Relaxed structures from a DFT study of SiH2F adsorbed on Ru/Si-terminated CsCl-type RuSi(110)

They can include metastable forms and reference structures, such as a clean host or a free molecule. Learned potentials proposed many of the starting structures, and made any amorphous part.

A slab (FH2Ru32Si33), relaxed in rev-vdW-DF2 with the first 32 atoms held:
68
Lattice="10.1525 0 0 -3.3842 9.5719 0 0 0 22.5" pbc="T T F"
Ru 0.846 1.196 6
Si 3.384 1.196 6
Ru 5.922 1.196 6
Si 8.46 1.196 6
Si 0 3.59 6
Ru 2.538 3.59 6
Si 5.076 3.59 6
Ru 7.614 3.59 6
Ru -0.846 5.982 6
Si 1.692 5.982 6
Ru 4.23 5.982 6
Si 6.768 5.982 6
Si -1.692 8.375 6
Ru 0.846 8.375 6
Si 3.384 8.375 6
Ru 5.922 8.375 6
Si 0 0 8.072
Ru 2.538 0 8.072
Si 5.076 0 8.072
Ru 7.614 0 8.072
Ru -0.846 2.393 8.072
Si 1.692 2.393 8.072
Ru 4.23 2.393 8.072
Si 6.768 2.393 8.072
Si -1.692 4.786 8.072
Ru 0.846 4.786 8.072
Si 3.384 4.786 8.072
Ru 5.922 4.786 8.072
Ru -2.538 7.179 8.072
Si 0 7.179 8.072
Ru 2.538 7.179 8.072
Si 5.076 7.179 8.072
Ru 0.838 1.206 10.11
Ru 5.965 1.167 10.134
Si 0.021 3.618 10.145
Ru 2.539 3.591 10.083
Ru 7.627 3.584 10.111
Ru -0.845 5.984 10.083
Ru 4.228 5.99 10.088
Ru 0.852 8.378 10.088
Ru 5.881 8.404 10.132
Si 3.383 1.198 10.182
Si 8.469 1.204 10.211
Si 5.064 3.599 10.181
Si 1.689 5.979 10.178
Si 6.769 5.984 10.181
Si 3.367 8.349 10.18
Si -1.681 8.368 10.182
Ru 4.205 2.391 12.122
Ru 0.829 4.761 12.114
Ru 5.903 4.815 12.126
Ru 2.521 7.16 12.126
Ru 7.622 7.153 12.122
Ru -0.816 9.566 12.127
Ru 9.286 2.363 12.204
Si 6.709 2.46 12.192
Si -3.306 9.538 12.202
Si 5.087 0.006 12.266
Si 1.666 2.364 12.326
Si 8.441 4.749 12.323
Si 3.375 4.769 12.271
Si -0.015 7.163 12.268
Si 5.078 7.189 12.277
Ru 4.237 9.567 12.293
H 4.113 9.535 14
Si 8.534 1.367 14.23
F 9.611 0.633 15.2
H 7.609 2.038 15.193

A slab (FH2Ru32Si33), relaxed in rev-vdW-DF2 with the first 32 atoms held:
68
Lattice="10.1525 0 0 -3.3842 9.5719 0 0 0 22.5" pbc="T T F"
Ru 0.846 1.196 6
Si 3.384 1.196 6
Ru 5.922 1.196 6
Si 8.46 1.196 6
Si 0 3.59 6
Ru 2.538 3.59 6
Si 5.076 3.59 6
Ru 7.614 3.59 6
Ru -0.846 5.982 6
Si 1.692 5.982 6
Ru 4.23 5.982 6
Si 6.768 5.982 6
Si -1.692 8.375 6
Ru 0.846 8.375 6
Si 3.384 8.375 6
Ru 5.922 8.375 6
Si 0 0 8.072
Ru 2.538 0 8.072
Si 5.076 0 8.072
Ru 7.614 0 8.072
Ru -0.846 2.393 8.072
Si 1.692 2.393 8.072
Ru 4.23 2.393 8.072
Si 6.768 2.393 8.072
Si -1.692 4.786 8.072
Ru 0.846 4.786 8.072
Si 3.384 4.786 8.072
Ru 5.922 4.786 8.072
Ru -2.538 7.179 8.072
Si 0 7.179 8.072
Ru 2.538 7.179 8.072
Si 5.076 7.179 8.072
Ru 0.855 1.203 10.076
Ru 5.932 1.187 10.073
Ru 7.626 3.584 10.073
Ru -0.825 5.971 10.11
Ru 0.864 8.36 10.11
Ru 5.919 8.365 10.076
Si 3.384 1.187 10.167
Si 8.466 1.193 10.165
Si -0.025 3.567 10.16
Ru 2.499 3.636 10.188
Si 5.108 3.567 10.164
Si 1.677 5.993 10.202
Ru 4.173 6.004 10.188
Si 6.778 5.986 10.167
Si -1.702 8.382 10.18
Si 3.397 8.406 10.16
Ru 2.519 0.032 12.12
Ru 4.278 2.313 12.105
Ru -0.835 2.37 12.11
Ru 6.013 4.768 12.105
Ru 7.578 7.187 12.12
Ru 4.256 9.569 12.11
Si 1.691 2.403 12.237
Si 3.627 4.614 12.239
Si 5.066 7.177 12.237
Si -0.101 7.25 12.203
Si 5.069 0.013 12.308
Si 6.784 2.382 12.26
Ru 0.711 4.85 12.271
Si 8.446 4.788 12.308
Ru 2.433 7.285 12.271
Si -3.377 9.567 12.271
Si 2.27 5.574 13.868
H 0.625 4.873 13.975
H 2.382 7.358 13.975
F 2.535 5.387 15.437
